Relaxed surfaces of Cu2BeSnSe4 (I-4)

Miller indices refer to the conventional cell with roughly a = 5.6 Å, c = 11.2 Å. A slab's termination, or an adsorbate's site, needn't be the most stable one. Unless it was free, the lattice is the bulk crystal's, which may come from another functional.

A (101) slab (3 Be, 6 Cu, 12 Se and 3 Sn atoms), relaxed in r2SCAN with the first 10 atoms held:
24
Lattice="5.5937 0 0 -2.7969 6.1775 0 0 0 28.6828" pbc="T T F"
Cu 0 6.101 11.568
Se 1.253 4.123 12.128
Be 0 2.379 12.815
Se 1.402 0.702 13.369
Sn 2.797 4.834 14.061
Se -1.253 2.853 14.628
Cu 2.797 1.112 15.308
Se 1.395 5.482 16.121
Cu 0 3.568 16.555
Se 1.253 1.59 17.115
Se 4.009 0.456 7.249
Se 1.441 3.218 8.277
Be 0.353 5.083 8.428
Sn 0.002 1.246 8.999
Se -1.349 5.378 9.738
Cu 2.732 3.551 10.271
Se 4.222 1.826 11.138
Be 2.775 6.055 17.78
Se -1.434 4.329 18.367
Sn 2.692 2.323 19.125
Se 4.273 0.295 19.614
Cu 0.27 4.329 19.969
Cu 0.102 1.683 20.683
Se 1.675 3.096 21.39

A (100) slab (8 Be, 16 Cu, 32 Se and 8 Sn atoms), relaxed in r2SCAN:
64
Lattice="11.0161 0 0 0 11.1874 0 0 0 25.475" pbc="T T F"
Se 6.67 4.542 7.175
Se 2.018 10.457 7.16
Se 3.839 0.956 7.252
Se 4.416 7 7.348
Sn 7.108 7.274 7.273
Sn 8.373 2.653 7.979
Cu 3.052 8.671 8.264
Be 5.41 5.576 8.717
Cu 3.173 2.355 8.935
Cu 0.542 10.767 8.903
Be 5.046 0.402 8.951
Cu 10.886 5.735 9.648
Se 6.78 1.36 9.802
Se 1.392 7.384 9.84
Se 4.209 4.154 9.905
Se 9.788 9.739 9.92
Se 6.783 6.863 9.963
Se 4.32 9.793 9.964
Se 1.248 1.56 10.057
Se 9.61 3.942 10.065
Cu 8.326 0.001 11.11
Cu 8.297 5.569 11.247
Sn 2.674 5.65 11.322
Be 11.01 8.556 11.26
Cu 5.522 2.729 11.366
Be 10.942 2.791 11.415
Cu 5.615 8.352 11.36
Sn 2.749 11.185 11.496
Se 9.821 6.996 12.487
Se 9.725 1.333 12.601
Se 6.792 9.992 12.633
Se 6.75 4.336 12.695
Se 1.242 4.055 12.78
Se 1.284 9.586 12.842
Se 4.217 7.058 12.874
Se 4.313 1.394 12.988
Sn 8.257 8.393 13.979
Cu 0.107 0.039 14.115
Be 5.434 5.599 14.06
Cu 0.014 5.662 14.109
Sn 8.182 2.741 14.153
Cu 2.789 2.821 14.228
Be 5.502 11.022 14.215
Cu 2.818 8.389 14.365
Se 4.101 4.449 15.41
Se 6.756 6.83 15.418
Se 1.275 1.528 15.512
Se 9.828 9.785 15.511
Se 6.9 1.007 15.635
Se 9.717 4.237 15.57
Se 4.28 9.839 15.555
Se 1.271 7.031 15.673
Cu 5.378 2.655 15.827
Cu 8.681 6.036 16.54
Be 10.554 7.988 16.524
Cu 6.05 8.811 16.572
Be 10.918 2.815 16.758
Cu 8.56 10.906 17.211
Sn 2.865 5.738 17.496
Se 9.924 1.391 18.127
Sn 1.6 1.117 18.202
Se 9.347 7.434 18.223
Se 1.161 3.848 18.3
Se 7.526 9.121 18.315

A (101) slab (6 Be, 12 Cu, 24 Se and 6 Sn atoms), relaxed in r2SCAN with the first 22 atoms held:
48
Lattice="6.7811 0 0 -2.1669 10.1915 0 0 0 29.2427" pbc="T T F"
Se 2.252 0.52 11.694
Se 4.559 5.616 11.694
Cu 1.083 2.58 12.128
Cu 3.391 7.675 12.128
Se 5.546 2.254 12.687
Se 1.072 7.349 12.687
Be 4.474 4.115 13.374
Be 0 9.21 13.374
Se 2.368 3.529 13.929
Se 4.675 8.625 13.929
Sn 5.557 0.554 14.621
Sn 1.083 5.65 14.621
Se 5.423 5.061 15.188
Se 0.949 10.156 15.188
Cu 2.167 2.089 15.868
Cu 4.474 7.185 15.868
Se -0.056 1.564 16.681
Se 2.252 6.66 16.681
Cu 5.557 3.624 17.115
Cu 1.083 8.72 17.115
Se 3.239 3.298 17.675
Se -1.235 8.394 17.675
Se 3.387 6.414 7.722
Se 1.014 1.019 7.763
Cu 3.094 1.291 8.607
Se 4.868 2.669 8.777
Se 0.162 7.455 8.773
Be 2.288 7.776 8.939
Be 0.242 2.612 8.985
Sn 3.491 4.736 9.563
Sn -1.062 9.471 9.717
Se 1.068 4.086 10.256
Se 3.203 9.205 10.27
Cu 4.39 1.202 10.802
Cu -0.037 6.225 10.853
Be 6.661 0.04 18.377
Be 2.224 5.154 18.402
Se 0.069 4.624 18.872
Se 2.364 9.736 18.9
Sn 3.357 1.727 19.746
Sn -1.274 6.702 19.677
Se 0.832 1.105 20.123
Se 3.106 6.041 20.22
Cu -0.632 3.041 20.448
Cu 1.763 8.006 20.371
Cu -0.662 9.409 21.147
Se 4.358 2.592 21.816
Se -0.023 7.385 21.807

A (112) slab (4 Be, 8 Cu, 16 Se and 4 Sn atoms), relaxed in r2SCAN with the first 16 atoms held:
32
Lattice="6.7811 0 0 0 7.9107 0 0 0 24.8803" pbc="T T F"
Be 4.474 0 10.353
Sn 1.083 1.978 10.353
Cu 4.474 3.955 10.353
Cu 1.083 5.933 10.353
Se 5.546 6.033 10.993
Se 5.423 1.878 11.164
Se 2.368 7.805 11.152
Se 2.252 4.061 11.315
Cu 2.167 0 13.566
Cu 5.557 1.978 13.566
Be 2.167 3.955 13.566
Sn 5.557 5.933 13.566
Se 3.239 2.078 14.206
Se 0.061 3.85 14.365
Se 3.116 5.833 14.377
Se 6.726 0.105 14.527
Sn 3.512 6.114 6.555
Se 1.096 2.194 7.722
Be 0.034 4.121 7.747
Cu 0.015 0.068 7.786
Cu 3.436 2.188 7.833
Se 4.697 4.117 7.913
Se 1.144 5.934 7.885
Se 4.49 0.134 8.141
Sn 3.266 1.961 16.827
Cu 6.674 3.965 16.838
Cu 3.172 5.873 16.847
Be 6.652 7.853 16.795
Se 0.903 6.01 17.441
Se 0.814 1.847 17.61
Se 4.525 7.772 17.586
Se 4.433 4.045 17.731

A (110) slab (3 Be, 6 Cu, 12 Se and 3 Sn atoms), relaxed in r2SCAN with the first 8 atoms held:
24
Lattice="6.7811 0 0 -2.1669 6.4256 0 0 0 24.3738" pbc="T T F"
Se 2.223 0.962 11.095
Cu 0 0 11.201
Be 2.307 3.213 11.201
Se 4.413 4.012 11.306
Se 1.235 3.853 13.078
Sn 3.391 0 13.178
Cu -1.083 3.213 13.178
Se 5.832 0.811 13.278
Se 2.085 0.804 7.067
Se 4.6 4.2 7.16
Cu 2.649 2.95 7.751
Be -1.813 6.3 7.796
Cu 3.183 0.079 9.018
Se 5.607 0.623 9.175
Sn -1.074 3.185 9.21
Se 1.335 4.091 9.37
Se 4.592 4.164 15.067
Cu 2.336 3.304 15.193
Be 4.604 6.418 15.18
Se 2.128 0.83 15.267
Cu 1.558 6.074 16.556
Se 5.815 0.601 17.068
Sn -1.039 3.233 17.279
Se 1.471 3.896 17.318

A (211) slab (5 Be, 10 Cu, 20 Se and 5 Sn atoms), relaxed in r2SCAN with the first 16 atoms held:
40
Lattice="6.7811 0 0 -0.1402 10.4184 0 0 0 27.0872" pbc="T T F"
Se 1.095 4.564 11.259
Cu 5.557 5.194 11.409
Se 6.697 0.541 11.751
Cu 4.474 1.471 12.019
Se 5.692 7.453 12.228
Sn 3.25 8.166 12.629
Se 4.273 3.743 12.838
Be 2.167 4.443 13.239
Se 3.402 0.09 13.698
Cu 1.083 0.72 13.849
Se 2.082 6.485 14.191
Cu 6.641 7.415 14.458
Se 1.218 2.979 14.668
Sn 5.557 3.692 15.068
Se 6.44 9.688 15.277
Be 4.334 10.387 15.678
Se 6.562 2.5 7.965
Cu 6.042 0.309 8.284
Se 5.72 8.535 8.707
Be 4.745 3.157 8.993
Se 4.488 5.201 9.227
Cu 3.794 9.613 9.4
Se 3.518 1.484 9.748
Cu 2.53 6.001 10.09
Sn 1.077 2.218 10.178
Se 2.009 8.28 10.357
Be 6.562 8.899 10.678
Se 5.625 6.04 16.105
Cu 3.294 6.689 16.357
Se 4.363 2.011 16.63
Cu 2.095 2.82 16.966
Se 3.368 8.982 17.122
Sn 0.901 9.619 17.561
Se 2.123 5.11 17.708
Be 0.075 5.88 18.115
Cu 5.921 2.619 18.277
Se 1.13 1.495 18.669
Se -0.083 7.853 19.081
Sn 3.825 6.37 19.373
Se 5.778 4.576 19.533

A (102) slab (6 Be, 12 Cu, 24 Se and 6 Sn atoms), relaxed in r2SCAN with the first 16 atoms held:
48
Lattice="5.5937 0 0 0 15.7008 0 0 0 24.3857" pbc="T T F"
Se 1.253 1.751 11.065
Se 1.544 9.596 11.07
Cu 0 3.804 11.162
Cu 0 7.729 11.162
Sn 0 11.654 11.162
Se 1.402 13.814 11.155
Be 0 15.58 11.162
Se 1.395 5.756 11.359
Se 4.05 7.609 13.027
Se 4.341 15.453 13.032
Sn 2.797 1.811 13.124
Se 4.199 3.971 13.117
Be 2.797 5.736 13.124
Cu 2.797 9.662 13.124
Cu 2.797 13.587 13.124
Se 4.191 11.614 13.321
Sn 5.377 15.657 6.992
Se 1.537 13.697 7.066
Se 1.429 2.052 7.178
Se 1.27 5.66 7.163
Se 1.531 9.756 7.322
Be 0.366 3.779 7.81
Cu 0.458 7.786 7.776
Cu 0.452 11.777 7.75
Cu 2.76 1.737 9.14
Be 2.728 9.747 9.107
Se 4.058 11.637 9.068
Cu 2.712 13.698 9.119
Se 4.267 3.665 9.165
Sn 2.823 5.824 9.19
Se 4.211 7.988 9.199
Se 4.218 15.559 9.401
Se 1.515 5.576 14.998
Se 1.325 13.489 14.977
Sn 5.567 7.691 15.146
Se 1.385 9.865 15.066
Be 5.586 11.716 15.112
Cu 5.567 15.43 15.138
Cu 5.499 3.761 15.221
Se 1.352 1.76 15.263
Be 3.159 1.744 16.545
Cu 3.242 9.72 16.503
Cu 3.306 5.593 16.555
Se 4.473 11.636 16.999
Se 4.124 3.526 17.129
Se 4.212 15.66 17.079
Se 4.131 7.659 17.23
Sn 2.634 13.538 17.327
